Relaxed structures from a DFT study of the etch step (*Ge)(*GeH)GeF2 + F2(g) → (*Ge)GeF3 + *GeHF (F2 breaking the Ge-Ge chain bond; once the site has reacted with 1 HF) on Ge(110), with one H on each top Ge atom

They can include metastable forms, forms that only their symmetry keeps from distorting, and reference structures, such as a clean host or a free molecule. Many lattices were held, and may come from another functional. Learned potentials proposed many of the starting structures, and made any amorphous part.

A slab (2 F, 60 Ge and 24 H atoms), relaxed in r2SCAN+rVV10 with the first 24 atoms held:
86
Lattice="11.9997 0 0 0 11.3135 0 0 0 22.5" pbc="T T F"
H 2 0.518 6
H 6 0.518 6
H 10 0.518 6
H 0 3.724 6
H 4 3.724 6
H 8 3.724 6
H 2 6.175 6
H 6 6.175 6
H 10 6.175 6
H 0 9.381 6
H 4 9.381 6
H 8 9.381 6
Ge 2 1.414 7.253
Ge 6 1.414 7.253
Ge 10 1.414 7.253
Ge 0 2.828 7.253
Ge 4 2.828 7.253
Ge 8 2.828 7.253
Ge 2 7.071 7.253
Ge 6 7.071 7.253
Ge 10 7.071 7.253
Ge 0 8.485 7.253
Ge 4 8.485 7.253
Ge 8 8.485 7.253
Ge 2.008 0.008 9.238
Ge 5.999 0 9.242
Ge 3.997 4.242 9.245
Ge 7.993 4.242 9.241
Ge 11.995 4.237 9.233
Ge 1.991 5.653 9.234
Ge 5.995 5.658 9.237
Ge 9.999 5.657 9.236
Ge 0.01 9.913 9.226
Ge 3.998 9.899 9.244
Ge 7.996 9.901 9.236
Ge 9.997 11.308 9.235
Ge 2 1.404 11.247
Ge 9.995 1.399 11.232
Ge 3.997 2.821 11.245
Ge 8.007 2.822 11.238
Ge 11.992 2.815 11.222
Ge 1.988 7.063 11.227
Ge 5.992 7.078 11.224
Ge 10.023 7.111 11.198
Ge 0.012 8.526 11.23
Ge 3.982 8.478 11.24
Ge 8 8.487 11.228
Ge 5.996 1.409 11.251
Ge 4.028 4.241 13.235
Ge 11.979 4.235 13.201
Ge 8.045 4.307 13.173
Ge 1.988 5.616 13.202
Ge 6.022 5.664 13.209
Ge 10.03 5.719 13.183
Ge 11.993 9.933 13.244
Ge 5.99 11.219 13.195
Ge 2.007 0.013 13.265
Ge 9.968 0.023 13.256
Ge 3.959 9.829 13.283
Ge 8.015 9.861 13.254
Ge 1.955 1.464 15.234
Ge 9.939 1.465 15.234
Ge 11.958 2.827 15.184
Ge 1.956 7.005 15.179
Ge 6.006 7.037 15.212
Ge 10.015 7.109 15.194
Ge 3.964 8.35 15.249
Ge 0.015 8.477 15.192
Ge 7.989 8.451 15.242
Ge 5.552 1.025 15.326
Ge 3.948 2.883 15.272
Ge 8.311 3.261 15.334
H 6.927 3.049 15.952
H 8.973 4.322 16.226
F 4.47 11.214 16.156
H 11.958 3.755 16.425
H 1.894 6.093 16.429
H 6.043 6.092 16.439
H 10.077 6.208 16.449
H 1.9 0.59 16.503
H 9.929 0.592 16.506
F 6.878 0.759 16.451
H 4.009 3.766 16.53
H 0.052 9.358 16.465
H 7.981 9.37 16.483
H 3.895 9.097 16.586

A slab (2 F, 60 Ge and 24 H atoms), relaxed in r2SCAN+rVV10 with the first 24 atoms held:
86
Lattice="11.9997 0 0 0 11.3135 0 0 0 22.5" pbc="T T F"
H 2 0.518 6
H 6 0.518 6
H 10 0.518 6
H 0 3.724 6
H 4 3.724 6
H 8 3.724 6
H 2 6.175 6
H 6 6.175 6
H 10 6.175 6
H 0 9.381 6
H 4 9.381 6
H 8 9.381 6
Ge 2 1.414 7.253
Ge 6 1.414 7.253
Ge 10 1.414 7.253
Ge 0 2.828 7.253
Ge 4 2.828 7.253
Ge 8 2.828 7.253
Ge 2 7.071 7.253
Ge 6 7.071 7.253
Ge 10 7.071 7.253
Ge 0 8.485 7.253
Ge 4 8.485 7.253
Ge 8 8.485 7.253
Ge 5.997 0.001 9.241
Ge 9.989 0.008 9.238
Ge 0.004 4.237 9.234
Ge 4.003 4.24 9.242
Ge 8.001 4.244 9.243
Ge 1.999 5.657 9.236
Ge 6.001 5.657 9.237
Ge 10.008 5.653 9.233
Ge 3.999 9.903 9.236
Ge 7.999 9.899 9.244
Ge 11.988 9.914 9.226
Ge 1.998 11.311 9.238
Ge 1.997 1.402 11.237
Ge 5.998 1.412 11.247
Ge 9.994 1.408 11.244
Ge 0.003 2.819 11.226
Ge 3.986 2.824 11.243
Ge 7.998 2.824 11.242
Ge 1.973 7.112 11.2
Ge 6 7.076 11.226
Ge 10.007 7.063 11.224
Ge 3.995 8.49 11.228
Ge 8.011 8.474 11.236
Ge 11.983 8.525 11.229
Ge 0.015 4.239 13.205
Ge 7.966 4.246 13.231
Ge 3.947 4.309 13.179
Ge 10.006 5.62 13.2
Ge 1.963 5.725 13.188
Ge 5.97 5.665 13.214
Ge 11.998 9.937 13.241
Ge 6.005 11.217 13.183
Ge 2.023 0.025 13.261
Ge 9.982 0.013 13.258
Ge 8.033 9.825 13.276
Ge 3.978 9.864 13.253
Ge 2.049 1.47 15.237
Ge 10.031 1.464 15.228
Ge 0.027 2.828 15.185
Ge 5.984 7.037 15.218
Ge 10.037 7.008 15.178
Ge 1.975 7.12 15.198
Ge 8.027 8.35 15.246
Ge 4.005 8.456 15.243
Ge 11.973 8.486 15.192
Ge 6.441 1.03 15.308
Ge 8.042 2.887 15.265
Ge 3.672 3.269 15.343
H 5.049 3.063 15.978
F 7.521 11.219 16.142
H 2.996 4.333 16.221
F 5.111 0.763 16.429
H 0.024 3.754 16.428
H 5.948 6.094 16.446
H 10.102 6.095 16.428
H 2.058 0.595 16.508
H 10.087 0.59 16.497
H 7.98 3.765 16.526
H 1.912 6.221 16.453
H 4.015 9.378 16.482
H 11.935 9.368 16.464
H 8.098 9.104 16.58

A slab (2 F, 60 Ge and 24 H atoms), relaxed in r2SCAN+rVV10 with the first 24 atoms held:
86
Lattice="11.9997 0 0 0 11.3135 0 0 0 25" pbc="T T F"
H 2 0.518 6
H 6 0.518 6
H 10 0.518 6
H 0 3.724 6
H 4 3.724 6
H 8 3.724 6
H 2 6.175 6
H 6 6.175 6
H 10 6.175 6
H 0 9.381 6
H 4 9.381 6
H 8 9.381 6
Ge 2 1.414 7.253
Ge 6 1.414 7.253
Ge 10 1.414 7.253
Ge 0 2.828 7.253
Ge 4 2.828 7.253
Ge 8 2.828 7.253
Ge 2 7.071 7.253
Ge 6 7.071 7.253
Ge 10 7.071 7.253
Ge 0 8.485 7.253
Ge 4 8.485 7.253
Ge 8 8.485 7.253
Ge 5.998 0 9.242
Ge 9.992 0.007 9.239
Ge 0.001 4.236 9.236
Ge 4.002 4.239 9.245
Ge 7.998 4.242 9.245
Ge 1.997 5.657 9.237
Ge 6 5.657 9.237
Ge 10.004 5.653 9.233
Ge 3.999 9.901 9.237
Ge 8.001 9.899 9.244
Ge 11.987 9.908 9.234
Ge 1.997 11.308 9.236
Ge 1.999 1.398 11.237
Ge 9.992 1.403 11.25
Ge 0.002 2.813 11.226
Ge 3.987 2.823 11.246
Ge 7.997 2.823 11.247
Ge 1.972 7.109 11.205
Ge 6.001 7.078 11.225
Ge 10.003 7.058 11.231
Ge 3.993 8.488 11.23
Ge 8.012 8.478 11.24
Ge 11.98 8.52 11.241
Ge 5.998 1.411 11.25
Ge 0.017 4.233 13.205
Ge 7.964 4.24 13.242
Ge 3.95 4.308 13.182
Ge 10.005 5.612 13.205
Ge 1.962 5.722 13.193
Ge 5.972 5.666 13.213
Ge 6.005 11.222 13.193
Ge 2.027 0.022 13.262
Ge 9.982 0.015 13.269
Ge 8.031 9.83 13.282
Ge 3.982 9.863 13.253
Ge 11.996 9.937 13.25
Ge 2.051 1.462 15.242
Ge 10.032 1.464 15.242
Ge 0.033 2.823 15.188
Ge 5.979 7.039 15.216
Ge 10.026 7.008 15.18
Ge 1.968 7.119 15.203
Ge 3.999 8.456 15.243
Ge 11.964 8.482 15.198
Ge 6.43 1.029 15.328
Ge 8.038 2.881 15.279
Ge 3.671 3.268 15.349
Ge 8.019 8.356 15.251
H 5.053 3.069 15.993
H 2.986 4.336 16.227
F 7.508 11.215 16.158
F 5.096 0.761 16.446
H 0.033 3.752 16.428
H 5.945 6.095 16.444
H 10.091 6.097 16.431
H 2.057 0.585 16.512
H 10.088 0.587 16.509
H 7.979 3.765 16.537
H 1.911 6.221 16.459
H 4.013 9.377 16.483
H 11.927 9.361 16.472
H 8.094 9.104 16.588

A slab (4 F, 60 Ge and 24 H atoms), relaxed in r2SCAN+rVV10 with the first 24 atoms held:
88
Lattice="11.9997 0 0 0 11.3135 0 0 0 25" pbc="T T F"
H 2 0.518 6
H 6 0.518 6
H 10 0.518 6
H 0 3.724 6
H 4 3.724 6
H 8 3.724 6
H 2 6.175 6
H 6 6.175 6
H 10 6.175 6
H 0 9.381 6
H 4 9.381 6
H 8 9.381 6
Ge 2 1.414 7.253
Ge 6 1.414 7.253
Ge 10 1.414 7.253
Ge 0 2.828 7.253
Ge 4 2.828 7.253
Ge 8 2.828 7.253
Ge 2 7.071 7.253
Ge 6 7.071 7.253
Ge 10 7.071 7.253
Ge 0 8.485 7.253
Ge 4 8.485 7.253
Ge 8 8.485 7.253
Ge 9.985 0.001 9.231
Ge 0.002 4.233 9.23
Ge 4.009 4.231 9.235
Ge 7.988 4.234 9.247
Ge 10 5.642 9.223
Ge 2.005 5.652 9.229
Ge 5.996 5.662 9.246
Ge 4.007 9.904 9.245
Ge 7.991 9.903 9.243
Ge 11.992 9.926 9.215
Ge 2.008 11.311 9.231
Ge 5.998 0.016 9.288
Ge 2.01 1.388 11.237
Ge 9.991 1.385 11.245
Ge 0 2.784 11.197
Ge 3.987 2.838 11.246
Ge 1.978 7.126 11.176
Ge 5.996 7.074 11.245
Ge 10.019 7.086 11.183
Ge 8.008 8.47 11.223
Ge 11.989 8.531 11.202
Ge 8.005 2.82 11.256
Ge 4.003 8.507 11.253
Ge 5.997 1.419 11.351
Ge 11.99 4.228 13.138
Ge 3.906 4.352 13.149
Ge 1.916 5.709 13.126
Ge 10.032 5.668 13.149
Ge 7.999 4.314 13.183
Ge 0.006 9.893 13.237
Ge 1.996 0.003 13.259
Ge 5.959 5.683 13.253
Ge 3.963 9.843 13.325
Ge 8.055 9.773 13.289
Ge 6.047 11.172 13.323
Ge 9.989 11.285 13.251
H 4.94 1.955 14.508
Ge 3.863 2.898 15.052
Ge 11.989 2.861 15.135
Ge 10.057 1.411 15.22
Ge 1.946 1.468 15.206
Ge 1.937 6.998 15.16
Ge 10.051 7 15.169
Ge 11.994 8.445 15.195
Ge 8.382 3.152 15.28
Ge 5.974 7.045 15.279
Ge 8.045 8.339 15.282
Ge 3.92 8.37 15.287
Ge 6.2 0.35 15.782
F 6.746 2.568 15.785
F 5.909 9.97 16.237
H 4.273 3.581 16.358
H 11.962 3.779 16.381
H 8.654 4.133 16.43
H 1.87 6.022 16.36
H 10.161 6.06 16.392
H 1.96 0.623 16.497
H 10.173 0.605 16.523
H 5.975 6.056 16.471
H 8.237 9.206 16.534
H 11.989 9.335 16.46
H 3.682 9.203 16.557
F 7.704 0.41 16.668
F 4.983 0.964 16.862

A slab (4 F, 60 Ge and 24 H atoms), relaxed in r2SCAN+rVV10 with the first 24 atoms held:
88
Lattice="11.9997 0 0 0 11.3135 0 0 0 25" pbc="T T F"
H 2 0.518 6
H 6 0.518 6
H 10 0.518 6
H 0 3.724 6
H 4 3.724 6
H 8 3.724 6
H 2 6.175 6
H 6 6.175 6
H 10 6.175 6
H 0 9.381 6
H 4 9.381 6
H 8 9.381 6
Ge 2 1.414 7.253
Ge 6 1.414 7.253
Ge 10 1.414 7.253
Ge 0 2.828 7.253
Ge 4 2.828 7.253
Ge 8 2.828 7.253
Ge 2 7.071 7.253
Ge 6 7.071 7.253
Ge 10 7.071 7.253
Ge 0 8.485 7.253
Ge 4 8.485 7.253
Ge 8 8.485 7.253
Ge 2.007 0.013 9.24
Ge 6.002 0.013 9.245
Ge 9.993 0.014 9.242
Ge 0 4.223 9.23
Ge 1.988 5.637 9.224
Ge 6 5.645 9.233
Ge 10.013 5.637 9.225
Ge -0.001 9.926 9.222
Ge 4.001 9.904 9.234
Ge 8.002 9.902 9.236
Ge 4.004 4.232 9.265
Ge 7.997 4.231 9.266
Ge 2.009 1.433 11.233
Ge 9.996 1.432 11.241
Ge 0.003 2.843 11.248
Ge 6 7.039 11.236
Ge 1.944 7.064 11.194
Ge 10.057 7.064 11.197
Ge 3.964 8.412 11.168
Ge 8.035 8.413 11.174
Ge 0.002 8.547 11.222
Ge 5.999 1.437 11.252
Ge 3.991 2.856 11.312
Ge 8.01 2.851 11.315
Ge 5.991 10.973 12.951
Ge 2.049 0.046 13.236
Ge 9.956 0.033 13.238
Ge 0.009 4.25 13.249
Ge 1.975 5.715 13.217
Ge 10.039 5.71 13.22
Ge 3.905 9.759 13.176
Ge 8.085 9.759 13.185
Ge 0.006 9.995 13.21
Ge 3.968 4.301 13.311
Ge 8.026 4.315 13.304
Ge 5.991 5.669 13.265
F 6.089 2.394 14.596
Ge 6.035 0.704 15.097
Ge 2.056 1.438 15.245
Ge 0.021 2.742 15.169
Ge 5.999 7.081 15.242
Ge 1.941 7.152 15.201
Ge 10.072 7.15 15.199
Ge 8.017 8.436 15.233
Ge 3.988 8.45 15.231
Ge 0.006 8.603 15.18
Ge 10.003 1.403 15.257
Ge 3.531 3.344 15.515
Ge 8.567 3.344 15.496
F 7.404 0.496 16.144
H 2.544 4.358 16.132
H 9.466 4.374 16.202
F 4.778 0.586 16.287
H 0.017 3.642 16.43
H 3.984 9.431 16.423
H 8.026 9.395 16.441
H 0.005 9.497 16.443
H 1.985 0.518 16.481
H 10.083 0.509 16.509
H 4.722 3.239 16.462
H 5.994 6.159 16.484
H 1.84 6.301 16.485
H 10.176 6.302 16.485
F 7.274 3.259 16.69

A slab (4 F, 60 Ge and 24 H atoms), relaxed in r2SCAN+rVV10 with the first 24 atoms held:
88
Lattice="11.9997 0 0 0 11.3135 0 0 0 25" pbc="T T F"
H 2 0.518 6
H 6 0.518 6
H 10 0.518 6
H 0 3.724 6
H 4 3.724 6
H 8 3.724 6
H 2 6.175 6
H 6 6.175 6
H 10 6.175 6
H 0 9.381 6
H 4 9.381 6
H 8 9.381 6
Ge 2 1.414 7.253
Ge 6 1.414 7.253
Ge 10 1.414 7.253
Ge 0 2.828 7.253
Ge 4 2.828 7.253
Ge 8 2.828 7.253
Ge 2 7.071 7.253
Ge 6 7.071 7.253
Ge 10 7.071 7.253
Ge 0 8.485 7.253
Ge 4 8.485 7.253
Ge 8 8.485 7.253
Ge 2.015 0.005 9.235
Ge 9.992 -0.001 9.228
Ge 0.004 4.229 9.23
Ge 7.989 4.24 9.239
Ge 2 5.645 9.229
Ge 10.008 5.642 9.221
Ge 5.992 5.655 9.24
Ge 0.007 9.925 9.217
Ge 4.007 9.903 9.24
Ge 7.994 9.902 9.238
Ge 6.002 0.016 9.282
Ge 4.006 4.224 9.263
Ge 2.014 1.396 11.247
Ge 9.99 1.406 11.222
Ge 0.007 2.796 11.21
Ge 1.971 7.084 11.2
Ge 5.985 7.063 11.237
Ge 10.042 7.099 11.171
Ge 8.008 8.445 11.2
Ge 0.011 8.543 11.212
Ge 3.981 8.475 11.223
Ge 6.005 1.421 11.336
Ge 3.996 2.832 11.3
Ge 8.007 2.839 11.25
Ge 8.051 4.378 13.146
Ge 10.087 5.69 13.137
Ge 0.017 4.21 13.18
Ge 1.976 5.669 13.174
Ge 8.057 9.761 13.243
Ge 0.002 9.942 13.23
Ge 6.019 11.112 13.234
Ge 9.965 11.299 13.209
Ge 2.027 0.026 13.276
Ge 3.989 4.282 13.273
Ge 5.989 5.696 13.261
Ge 3.947 9.807 13.272
F 6.489 2.408 14.984
Ge 9.955 1.408 15.184
Ge 11.945 2.79 15.154
Ge 8.197 3.077 15.166
Ge 10.062 7.014 15.153
Ge 1.918 7.065 15.159
Ge 11.977 8.498 15.176
Ge 1.978 1.459 15.262
Ge 5.99 7.078 15.278
Ge 3.929 8.393 15.269
Ge 8.066 8.365 15.26
Ge 3.515 3.33 15.466
Ge 6.08 0.301 15.643
H 2.558 4.387 16.057
F 6.018 9.978 16.313
H 4.706 3.266 16.414
H 11.904 3.71 16.399
H 10.151 6.057 16.369
H 1.788 6.218 16.443
H 1.912 0.564 16.516
H 9.973 0.569 16.475
F 4.678 0.848 16.508
H 8.058 3.836 16.493
H 5.988 6.099 16.479
H 3.729 9.28 16.51
H 8.302 9.263 16.487
H 11.966 9.374 16.451
F 7.402 0.782 16.681
